Relaxed structures: Cmcm TiSi2(001) on Pm-3n Mo3Si(100)

4 cells of TiSi2(001) on 4 of Mo3Si(100), with [100] along [011]; the film is strained by +2.3% and −1.9% in the plane and +0.5% along its normal. The learned potential PET-MAD placed the film on the substrate, for up to three pairs of terminations. DFT then relaxed up to 6 Å on each side of the interface, with the rest of the substrate held and the rest of the film rigid, and the same atoms of each slab alone.

The interface (60 Mo, 76 Si and 28 Ti atoms), relaxed in r2SCAN+rVV10:
164
Lattice="4.8845 4.8845 0 -9.7689 9.7689 0 0 0 35.84" pbc="T T F"
Si 2.441 2.441 6.507
Si -2.443 7.326 6.507
Si 2.441 7.326 6.507
Si -2.443 12.21 6.507
Mo -3.616 4.878 6.622
Mo -1.266 4.885 6.625
Mo 1.268 4.878 6.622
Mo 3.619 4.885 6.625
Mo -8.501 9.763 6.622
Mo -6.15 9.769 6.625
Mo -3.616 9.763 6.622
Mo -1.266 9.769 6.625
Mo 0 2.441 7.442
Mo -4.884 7.326 7.442
Mo 0 7.326 7.442
Mo -4.884 12.21 7.442
Si 0.002 0.002 8.87
Mo -2.441 3.661 8.88
Mo 2.443 3.661 8.88
Si -4.883 4.886 8.87
Si 0.002 4.886 8.87
Mo -2.441 6.11 8.881
Mo 2.443 6.11 8.881
Mo -7.325 8.545 8.88
Mo -2.441 8.545 8.88
Si -4.883 9.771 8.87
Mo -7.326 10.995 8.881
Mo -2.441 10.995 8.881
Mo 0.001 2.442 10.01
Mo -4.884 7.326 10.01
Mo 0.001 7.326 10.01
Mo -4.884 12.211 10.01
Si -2.442 2.442 11.26
Si 2.442 2.442 11.26
Mo -3.663 4.884 11.26
Mo -1.221 4.884 11.26
Mo 1.221 4.884 11.26
Mo 3.663 4.884 11.26
Si -7.327 7.327 11.26
Si -2.442 7.327 11.26
Mo -8.548 9.769 11.26
Mo -6.106 9.769 11.26
Mo -3.663 9.769 11.26
Mo -1.221 9.769 11.26
Mo 0.002 2.442 12.538
Mo -4.884 7.307 12.496
Mo -0.006 7.312 12.51
Mo -4.887 12.231 12.497
Mo -7.323 8.557 13.623
Si -4.892 9.77 13.643
Mo -2.449 10.986 13.613
Si 0 0.018 13.703
Mo -2.456 3.654 13.657
Mo 2.452 3.671 13.677
Si -0.002 4.864 13.717
Mo -2.456 6.092 13.658
Mo 2.432 6.104 13.661
Mo -2.45 8.524 13.655
Si -0.003 9.746 13.692
Mo -7.33 11.009 13.66
Mo 0.007 2.452 15.046
Mo -4.89 7.298 14.974
Mo -0.033 7.28 14.994
Mo -4.897 12.25 14.968
Si -7.34 7.354 15.873
Si -2.467 7.174 16.041
Si 2.421 7.339 15.98
Mo -6.101 9.796 16.041
Mo -3.673 9.753 15.984
Si -7.31 12.217 16.036
Mo -3.715 4.824 16.143
Mo -1.249 4.817 16.11
Mo 1.255 4.875 16.121
Mo -1.237 9.693 16.074
Mo -8.515 9.826 16.109
Mo 3.695 4.968 16.179
Mo 0.238 7.064 17.61
Mo -5.003 7.353 17.564
Mo -4.665 12.199 17.602
Mo 0.501 2.627 17.817
Si -2.695 8.572 17.979
Si -2.342 10.983 17.98
Si -7.293 8.511 18.143
Si 2.826 3.725 18.245
Si 2.598 6.194 18.31
Si -2.783 3.748 18.391
Si -0.54 4.829 18.449
Si -4.754 9.841 18.351
Ti -7.032 10.957 18.412
Ti -2.757 6.243 18.651
Ti -9.536 9.979 18.74
Ti -0.441 9.288 18.777
Si -4.825 6.21 20.24
Si 1.203 2.197 20.27
Si 0.753 7.567 20.31
Si -5.387 11.338 20.34
Ti -1.409 2.444 20.44
Ti 1.012 4.938 20.359
Si -2.335 8.288 20.367
Ti -2.773 11.037 20.435
Si 3.555 4.53 20.46
Ti -5.213 8.702 20.487
Si -7.815 8.9 20.48
Si -1.618 5.073 20.573
Si -2.912 3.871 22.15
Ti -0.651 9.056 22.122
Si 0.22 3.246 22.168
Si 2.602 5.737 22.207
Si -0.413 6.39 22.156
Ti -3.084 6.592 22.166
Si -5.902 6.934 22.177
Si -3.452 9.356 22.177
Si -6.582 10.069 22.182
Ti -9.279 10.245 22.182
Si -4.175 12.475 22.154
Ti -6.837 12.679 22.236
Si 1.309 2.161 23.966
Ti -1.497 2.513 23.966
Si 3.751 4.603 23.966
Ti 0.946 4.955 23.966
Si -1.702 5.163 23.966
Si -4.796 5.824 23.966
Si 0.74 7.605 23.966
Si -2.354 8.266 23.966
Ti -5.16 8.619 23.966
Si -7.807 8.826 23.966
Ti -2.718 11.061 23.966
Si -5.365 11.268 23.966
Si 0.161 3.299 25.728
Si -2.907 3.928 25.731
Si 2.603 5.742 25.728
Si -0.465 6.37 25.731
Ti -3.108 6.571 25.703
Si -5.945 6.963 25.728
Ti -0.666 9.014 25.703
Si -3.503 9.405 25.728
Si -6.57 10.034 25.731
Ti -9.214 10.235 25.703
Si -4.128 12.476 25.731
Ti -6.772 12.677 25.703
Si 1.293 2.169 27.48
Ti -1.479 2.498 27.53
Si 3.735 4.611 27.48
Ti 0.963 4.94 27.53
Si -4.812 5.832 27.48
Si -2.37 8.274 27.48
Ti -5.142 8.604 27.53
Ti -2.7 11.046 27.53
Si -1.698 5.166 27.556
Si 0.744 7.608 27.556
Si -7.803 8.829 27.556
Si -5.361 11.272 27.556
Ti -3.126 6.586 29.193
Ti -0.684 9.028 29.193
Ti -9.232 10.249 29.193
Ti -6.79 12.692 29.193
Si -2.913 3.934 29.273
Si -0.471 6.376 29.273
Si -6.577 10.04 29.273
Si -4.134 12.482 29.273
Si 0.344 3.119 29.416
Si 2.786 5.561 29.416
Si -5.761 6.782 29.416
Si -3.319 9.224 29.416

The strained slab of Cmcm TiSi2(001) alone (56 Si and 28 Ti atoms), relaxed in r2SCAN+rVV10:
84
Lattice="4.8845 4.8845 0 -9.7689 9.7689 0 0 0 24" pbc="T T F"
Si 0.355 3.096 6.545
Si 2.797 5.538 6.545
Si -5.751 6.76 6.545
Si -3.308 9.202 6.545
Si -2.921 3.929 6.654
Si -0.478 6.372 6.654
Ti -3.141 6.593 6.746
Ti -0.699 9.035 6.746
Si -6.584 10.035 6.654
Ti -9.246 10.256 6.746
Si -4.142 12.477 6.654
Ti -6.804 12.698 6.746
Ti -1.46 2.469 8.389
Ti 0.982 4.911 8.389
Si -1.695 5.146 8.362
Si 0.747 7.588 8.362
Ti -5.124 8.574 8.389
Si -7.8 8.809 8.362
Ti -2.682 11.017 8.389
Si -5.358 11.251 8.362
Si 1.306 2.146 8.461
Si 3.748 4.588 8.461
Si -4.799 5.809 8.461
Si -2.357 8.251 8.461
Si 0.191 3.259 10.212
Si -2.9 3.909 10.199
Si 2.633 5.701 10.212
Si -0.458 6.351 10.199
Ti -3.116 6.569 10.233
Si -5.915 6.923 10.212
Ti -0.674 9.011 10.233
Si -3.473 9.365 10.212
Si -6.564 10.014 10.199
Ti -9.221 10.232 10.233
Si -4.121 12.456 10.199
Ti -6.779 12.674 10.233
Si 1.309 2.149 12.003
Ti -1.497 2.502 12.003
Si 3.751 4.591 12.003
Ti 0.945 4.944 12.003
Si -1.702 5.151 12.003
Si -4.797 5.812 12.003
Si 0.74 7.593 12.003
Si -2.354 8.255 12.003
Ti -5.16 8.607 12.003
Si -7.808 8.814 12.003
Ti -2.718 11.049 12.003
Si -5.365 11.257 12.003
Ti -3.108 6.56 13.74
Ti -0.666 9.002 13.74
Ti -9.214 10.223 13.74
Ti -6.772 12.665 13.74
Si 0.16 3.288 13.765
Si -2.907 3.916 13.768
Si 2.603 5.73 13.765
Si -0.465 6.359 13.768
Si -5.945 6.951 13.765
Si -3.503 9.393 13.765
Si -6.57 10.022 13.768
Si -4.128 12.464 13.768
Si 1.293 2.157 15.517
Si 3.735 4.599 15.517
Si -4.813 5.82 15.517
Si -2.37 8.263 15.517
Ti -1.479 2.486 15.567
Ti 0.963 4.929 15.567
Si -1.698 5.154 15.593
Si 0.744 7.597 15.593
Ti -5.142 8.592 15.567
Si -7.803 8.818 15.593
Ti -2.7 11.034 15.567
Si -5.361 11.26 15.593
Ti -3.126 6.575 17.23
Ti -0.684 9.017 17.23
Ti -9.232 10.238 17.23
Ti -6.79 12.68 17.23
Si -2.913 3.922 17.31
Si -0.471 6.365 17.31
Si -6.577 10.028 17.31
Si -4.135 12.47 17.31
Si 0.344 3.107 17.453
Si 2.786 5.549 17.453
Si -5.761 6.77 17.453
Si -3.319 9.213 17.453

The interface (60 Mo, 76 Si and 28 Ti atoms), relaxed in r2SCAN+rVV10:
164
Lattice="4.8845 4.8845 0 -9.7689 9.7689 0 0 0 38.4" pbc="T T F"
Mo -0.001 2.435 7.362
Mo -4.885 7.32 7.362
Mo -0.001 7.32 7.362
Mo -4.885 12.204 7.362
Si 0.001 0 8.375
Si -4.884 4.885 8.375
Si 0.001 4.885 8.375
Si -4.884 9.769 8.375
Mo -2.44 3.66 8.539
Mo 2.444 3.66 8.539
Mo -2.439 6.107 8.542
Mo 2.445 6.107 8.542
Mo -7.325 8.544 8.539
Mo -2.44 8.544 8.539
Mo -7.323 10.992 8.542
Mo -2.439 10.992 8.542
Mo 0.002 2.442 9.68
Mo -4.882 7.326 9.68
Mo 0.002 7.326 9.68
Mo -4.882 12.211 9.68
Si -2.441 2.445 10.916
Si 2.444 2.445 10.916
Mo -3.669 4.885 10.913
Mo -1.217 4.884 10.912
Mo 1.216 4.885 10.913
Mo 3.668 4.884 10.912
Si -7.325 7.33 10.916
Si -2.441 7.33 10.916
Mo -8.553 9.769 10.913
Mo -6.101 9.768 10.912
Mo -3.669 9.769 10.913
Mo -1.217 9.768 10.912
Mo 0.002 2.44 12.149
Mo -4.883 7.325 12.149
Mo 0.002 7.325 12.149
Mo -4.883 12.209 12.149
Si 0 0 13.346
Mo -2.442 3.663 13.346
Mo 2.442 3.663 13.346
Si -4.884 4.884 13.346
Si 0 4.884 13.346
Mo -2.442 6.106 13.346
Mo 2.442 6.106 13.346
Mo -7.327 8.548 13.346
Mo -2.442 8.548 13.346
Si -4.884 9.769 13.346
Mo -7.327 10.99 13.346
Mo -2.442 10.99 13.346
Mo -0.018 2.439 14.628
Mo -4.866 7.325 14.622
Mo -4.901 12.213 14.641
Mo 0.003 7.324 14.656
Si -7.337 7.353 15.661
Mo -8.558 9.767 15.734
Mo -6.098 9.785 15.699
Mo -3.669 9.79 15.689
Mo -1.211 9.752 15.713
Si -2.458 2.468 15.819
Si 2.424 2.456 15.761
Mo -3.653 4.889 15.786
Mo -1.223 4.873 15.802
Mo 1.214 4.885 15.759
Mo 3.653 4.878 15.755
Si -2.429 7.329 15.762
Mo -0.057 2.457 17.149
Mo -4.852 7.321 17.12
Mo 0 7.327 17.203
Mo -4.911 12.239 17.262
Mo -2.475 10.997 17.894
Mo -7.176 8.534 17.987
Si -0.017 0.084 18.098
Mo 2.348 6.099 18.106
Mo -2.439 8.619 18.082
Si -4.849 9.774 18.054
Si -0.077 9.796 18.123
Mo -7.365 10.953 18.065
Mo 2.4 3.617 18.17
Si 0.024 4.829 18.173
Mo -2.457 6.187 18.18
Mo -2.511 3.732 18.376
Si -3.896 12.229 19.643
Ti -0.573 2.085 20.153
Si 1.302 7.173 20.175
Si -1.546 7.719 20.243
Ti -4.329 8.1 20.232
Si 4.236 4.308 20.326
Si -1.116 5.005 20.266
Si -3.957 5.463 20.271
Si -7.024 9.021 20.316
Ti -1.773 10.56 20.363
Si -7.714 11.758 20.386
Ti 1.657 4.626 20.494
Si -3.771 10.012 21.883
Si 0.702 0.732 22.044
Si -6.066 7.528 22.021
Si -0.01 3.765 22.088
Ti -2.703 4.073 22.125
Si 2.545 6.312 22.075
Si -2.919 6.8 22.085
Si -0.439 9.163 22.064
Ti -3.951 12.74 22.119
Ti -0.249 6.547 22.161
Si -6.609 12.901 22.169
Ti -6.381 10.292 22.264
Ti -1.914 10.652 23.832
Ti -0.698 2.125 23.917
Ti 1.733 4.567 23.878
Si -1.05 4.881 23.9
Si -4.14 5.542 23.859
Si 1.424 7.33 23.905
Si -1.689 7.994 23.866
Ti -4.354 8.221 23.869
Si -7.126 8.541 23.899
Si -4.61 10.965 23.868
Si -7.836 11.67 23.91
Si -5.351 14.133 23.895
Si 0.083 3.787 25.673
Ti -2.723 4.139 25.674
Si 2.525 6.229 25.673
Ti -0.281 6.581 25.674
Si -2.929 6.789 25.673
Si -6.023 7.45 25.673
Si -0.486 9.231 25.673
Si -3.581 9.892 25.673
Ti -6.386 10.245 25.674
Si -9.034 10.452 25.673
Ti -3.944 12.687 25.674
Si -6.592 12.894 25.673
Ti -0.671 2.092 27.41
Ti 1.771 4.534 27.41
Si -1.066 4.925 27.435
Si -4.133 5.554 27.439
Si 1.376 7.367 27.435
Si -1.691 7.996 27.439
Ti -4.335 8.197 27.41
Si -7.172 8.589 27.435
Ti -1.893 10.639 27.41
Si -4.729 11.031 27.435
Si -7.797 11.659 27.439
Si -5.354 14.102 27.439
Si 0.066 3.795 29.187
Ti -2.705 4.124 29.237
Si 2.509 6.237 29.187
Ti -0.263 6.566 29.237
Si -6.039 7.458 29.187
Si -3.597 9.9 29.187
Ti -6.369 10.229 29.237
Ti -3.926 12.672 29.237
Si -2.924 6.792 29.263
Si -0.482 9.234 29.263
Si -9.03 10.455 29.263
Si -6.588 12.897 29.263
Ti -0.689 2.106 30.9
Ti 1.753 4.549 30.9
Ti -4.353 8.212 30.9
Ti -1.911 10.654 30.9
Si -4.14 5.56 30.98
Si -1.697 8.002 30.98
Si -7.803 11.665 30.98
Si -5.361 14.108 30.98
Si -0.882 4.744 31.123
Si 1.56 7.187 31.123
Si -6.988 8.408 31.123
Si -4.546 10.85 31.123
